Relaxed surfaces of ZrGe7O16 (I-4)

Miller indices refer to the conventional cell with roughly a = 7.3 Å, c = 15.4 Å. A slab's termination, or an adsorbate's site, needn't be the most stable one. Unless it was free, the lattice is the bulk crystal's, which may come from another functional.

A (101) slab (14 Ge, 32 O and 2 Zr atoms), relaxed in r2SCAN with the first 18 atoms held:
48
Lattice="7.3371 0 0 -3.6685 8.5481 0 0 0 27.7458" pbc="T T F"
O 3.95 0.172 11.769
Zr 3.669 5.399 11.835
O 2.129 6.599 11.832
Ge 1.768 2.723 12.748
O 3.151 3.761 12.761
O -2.129 6.155 12.767
Ge 3.669 0.338 13.491
O 0.383 3.502 13.478
O 2.184 1.262 13.619
O 5.153 1.02 14.127
Ge -1.694 6.413 14.42
O -0.281 7.446 14.451
Ge 0 3.825 15.148
O -1.369 4.9 15.235
O 4.203 7.067 15.165
Ge 5.569 1.269 15.809
O 1.369 4.571 15.927
O -0.383 2.326 15.952
O 3.738 2.111 8.027
O -0.853 5.44 8.064
Ge 2.398 1.281 8.421
O 0.733 1.801 8.536
O -1.48 8.118 8.697
Ge -0.323 6.852 9.056
O 1.231 7.62 9.279
Ge -1.548 4.683 9.541
O -1.302 3.041 10.036
O 4.133 4.977 9.965
Ge 0.006 1.918 10.125
O -0.639 5.898 10.515
O 6.762 0.458 10.861
Ge 1.662 8.007 10.949
O 1.389 2.435 11.067
O 4.236 2.038 16.592
O 2.133 8.285 16.587
Ge 3.624 7.38 16.797
O -1.235 6.525 17.435
Ge 1.793 4.813 17.614
O 3.143 5.922 17.65
O -2.911 8.492 17.927
O 2.386 3.327 18.298
Zr 3.995 2.366 18.467
Ge -1.446 7.858 18.66
O 0.599 5.128 18.836
Ge -1.14 5.306 18.773
O 5.382 3.79 18.897
O 3.349 0.549 19.073
O -1.593 6.598 19.928

A (110) slab (28 Ge, 64 O and 4 Zr atoms), relaxed in r2SCAN with the first 40 atoms held:
96
Lattice="10.3762 0 0 0 15.4418 0 0 0 25.3762" pbc="T T F"
O 6.428 1.009 10.791
O 1.455 1.082 10.817
O 1.239 8.73 10.791
O 6.643 8.803 10.817
O 8.377 2.935 11.337
O 9.679 6.712 11.333
O 3.189 10.656 11.337
O 4.491 14.433 11.333
O 3.445 2.971 11.439
O 8.633 10.692 11.439
O 4.465 6.638 11.549
O 9.653 14.359 11.549
O 1.345 4.75 11.837
O 6.533 12.471 11.837
O 6.431 4.786 12.093
O 1.243 12.506 12.093
Ge 0.052 5.696 12.542
Ge 5.24 13.417 12.542
Ge 2.594 3.86 12.688
Ge 7.782 3.86 12.688
Ge 2.594 11.581 12.688
Ge 7.782 11.581 12.688
Ge 5.136 5.696 12.834
Ge 10.324 13.417 12.834
O 9.133 4.786 13.283
O 3.945 12.506 13.283
O 3.843 4.75 13.539
O 9.031 12.471 13.539
O 0.723 6.638 13.827
O 5.911 14.359 13.827
O 1.743 2.971 13.937
O 6.931 10.692 13.937
O 7.187 2.935 14.039
O 5.885 6.712 14.043
O 1.999 10.656 14.039
O 0.697 14.433 14.043
O 9.137 1.009 14.585
O 3.733 1.082 14.559
O 3.949 8.73 14.585
O 8.921 8.803 14.559
Ge 8.217 12.412 8.248
O 5.291 6.296 8.492
O 6.42 7.037 8.504
O 4.016 12.285 8.568
O 6.848 2.841 8.708
O 5.507 14.667 8.739
O 7.819 10.751 8.828
Ge 2.37 12.569 8.967
Ge 5.671 12.947 8.953
O 9.402 13.384 9.025
O 2.057 3.523 9.104
O 1.609 11.019 9.076
O 1.71 14.088 9.084
O 9.502 4.166 9.171
O 1.082 6.352 9.192
Ge 0.694 4.603 9.29
O 3.712 8.884 9.317
O 3.84 1.218 9.373
O 9.228 8.539 9.391
O 9.008 0.968 9.5
Ge 7.681 2.06 9.963
Zr 5.145 7.701 10.031
Zr 0.018 15.169 9.964
Ge 5.059 0.223 10.122
Ge 2.596 2.167 10.142
Ge 0.126 7.567 10.072
Ge 2.429 9.755 10.066
Ge 8.052 9.627 10.16
Ge 2.324 1.906 15.216
Ge 7.78 9.888 15.234
Ge 7.947 2.034 15.31
Ge 5.318 7.944 15.254
Ge 10.251 15.288 15.305
Zr 5.231 15.422 15.345
Zr 10.359 7.448 15.412
Ge 2.695 9.781 15.414
O 1.368 8.689 15.876
O 1.148 0.819 15.986
O 6.536 8.939 16.003
O 6.664 1.163 16.059
Ge 9.682 12.324 16.086
O 0.875 11.887 16.205
O 9.294 14.073 16.184
O 8.767 3.298 16.301
O 8.666 6.367 16.292
O 8.319 11.244 16.272
Ge 8.006 4.848 16.409
Ge 4.705 5.226 16.423
O 0.974 5.663 16.351
O 2.557 3.03 16.548
O 4.869 6.946 16.638
O 3.528 10.561 16.668
O 6.361 4.564 16.808
O 5.086 14.017 16.884
O 3.956 14.758 16.872
Ge 2.16 4.691 17.128

A (100) slab (21 Ge, 48 O and 3 Zr atoms), relaxed in r2SCAN with the first 24 atoms held:
72
Lattice="7.3371 0 0 0 15.4418 0 0 0 25.1708" pbc="T T F"
O 6.954 6.712 11.169
O 3.134 10.656 11.175
O 3.387 2.971 11.284
O 6.819 14.359 11.339
Ge 5.569 5.696 11.493
Ge 1.694 9.746 11.567
Ge 1.974 2.025 11.7
Ge 5.437 13.417 11.773
O 4.186 6.638 11.928
O 0.281 10.692 11.983
O 0.535 2.935 12.092
O 4.052 14.433 12.098
O 5.961 4.786 12.933
O 2.129 8.803 12.95
O 2.299 1.009 13.084
O 5.853 12.471 13.186
Ge 3.669 0 13.468
Ge 0 3.86 13.468
Zr 3.669 7.721 13.468
Ge 0 11.581 13.468
O 1.485 12.471 13.749
O 5.038 1.009 13.851
O 1.376 4.786 14.002
O 5.209 8.803 13.985
O 1.771 12.281 6.561
O 2.272 5.08 6.883
O 7.09 4.03 8.038
Ge 1.106 12.725 7.983
Ge 1.145 5.216 8.059
O 4.157 3.12 8.435
O 0.265 6.744 8.4
O 0.22 14.209 8.372
O 4.313 10.8 8.543
O 0.052 11.323 8.699
Ge 5.862 3.227 8.87
Ge 5.957 10.529 9.012
O 6.26 1.668 9.473
O 6.035 8.878 9.522
O 2.232 12.807 9.451
O 1.923 4.811 9.72
Zr 0.036 0.045 9.805
Ge 3.382 3.922 9.792
Ge 0.029 7.722 9.778
Ge 3.487 11.721 9.825
O 5.11 4.635 10.135
O 1.411 8.691 10.213
O 1.661 0.989 10.345
O 5.043 12.383 10.406
O 6.923 2.859 14.812
O 3.234 14.405 14.818
O 3.277 6.359 14.931
O 7.113 10.643 14.936
Ge 1.73 13.527 15.144
Ge 5.386 2.109 15.21
O 4.242 3.467 15.228
Ge 5.759 9.646 15.41
Ge 1.594 5.712 15.472
O 0.372 6.889 15.604
O 0.314 14.349 15.554
O 4.368 10.698 15.791
Ge 4.086 4.986 16.058
Ge 4.053 12.224 16.484
O 2.366 12.506 16.467
O 5.518 1.228 16.652
O 5.474 5.699 16.695
O 2.458 4.893 16.767
O 5.895 8.595 16.754
Ge 6.677 7.024 17.14
Zr 6.431 14.88 17.132
O 5.194 13.143 17.252
O 0.153 6.775 18.533
O 0.068 15.012 18.571

A (211) slab (28 Ge, 64 O and 4 Zr atoms), relaxed in r2SCAN with the first 33 atoms held:
96
Lattice="9.3021 0 0 0.6213 13.9215 0 0 0 27.7467" pbc="T T F"
O 7.635 3.519 11.762
O 1.743 1.732 11.863
Ge 2.331 13.909 11.96
O 2.193 4.47 12.148
Zr 3.515 7.992 12.223
O 3.838 13.139 12.411
O 6.485 12.294 12.501
O 9.777 10.771 12.587
Ge 9.608 9.035 12.698
Ge 1.757 3.029 13.025
O 1.805 8.283 13.119
O 1.07 13.509 13.103
Ge 8.06 4.172 13.327
O 8.124 5.92 13.269
O 4.817 7.453 13.574
O 0.236 3.369 13.803
Ge 0.621 11.988 13.828
O 8.429 8.606 13.919
O 6.321 0.651 14.086
Ge 6.877 12.845 14.116
O 2.857 2.546 14.287
O 6.904 3.722 14.531
Ge 8.166 7.025 14.63
O 8.395 12.161 14.648
O 1.847 11.511 14.972
O 5.258 9.724 15.072
Ge 5.225 7.979 15.17
Zr 6.408 2.063 15.432
O 5.708 12.462 15.357
O 6.731 7.21 15.621
O 9.378 6.365 15.71
O 3.369 4.842 15.797
Ge 3.199 3.105 15.907
O 9.3 4.939 7.844
O 1.253 12.577 7.824
O 5.126 0.456 7.931
O 3.887 10.136 8.565
O 8.434 7.56 8.692
Ge 1.298 11.145 8.696
Zr 0.204 0.439 8.941
O 0.709 2.339 8.859
O 9.103 10.367 8.98
Ge 0.994 4.046 9.051
Ge 8.446 5.854 9.135
O 2.552 9.964 9.103
Ge 5.979 0.996 9.228
O 6.441 2.724 9.318
O 2.723 4.251 9.301
O 7.699 0.323 9.388
O 6.539 9.46 9.637
O 6.836 5.459 9.689
Ge 8.21 8.984 9.67
Ge 5.04 10.302 9.993
O 5.2 12.013 10.091
O 0.253 5.099 10.319
O 1.799 13.394 10.377
Ge 6.44 3.938 10.528
Ge 3.319 4.84 10.85
O 5.265 0.718 10.888
O 3.405 6.58 10.892
O 8.97 8.516 11.158
O 4.873 4.178 11.281
O 4.251 9.583 11.343
Ge 5.341 13.108 11.455
O 3.977 7.577 16.335
Ge 5.318 11.046 16.279
O 4.736 2.443 16.352
O 1.982 13.606 16.64
O 7.837 1.76 16.739
Ge 2.127 11.844 16.655
Ge 3.433 6.077 17.02
O 2.025 2.491 17.059
O 3.784 11.36 17.077
Ge 9.547 6.471 17.453
O 6.559 10.969 17.504
O 1.036 10.978 17.625
Ge 1.815 0.902 17.813
O 1.937 6.266 17.867
O 8.883 4.82 17.952
O 4.67 5.566 18.194
O 8.813 7.808 18.175
Ge 8.037 1.088 18.32
O 7.649 13.631 18.421
O 3.165 0.357 18.742
O 0.385 1.068 18.857
Ge 6.98 12.021 18.902
Ge 7.705 4.163 18.967
Zr 9.43 9.724 18.971
Ge 5.689 6.57 19.181
O 7.41 2.535 19.316
O 5.737 8.138 19.574
Ge 3.78 12.659 19.657
O 6.76 5.297 19.834
O 8.126 11.109 19.76
O 5.536 12.449 19.751
O 1.312 9.338 20.208
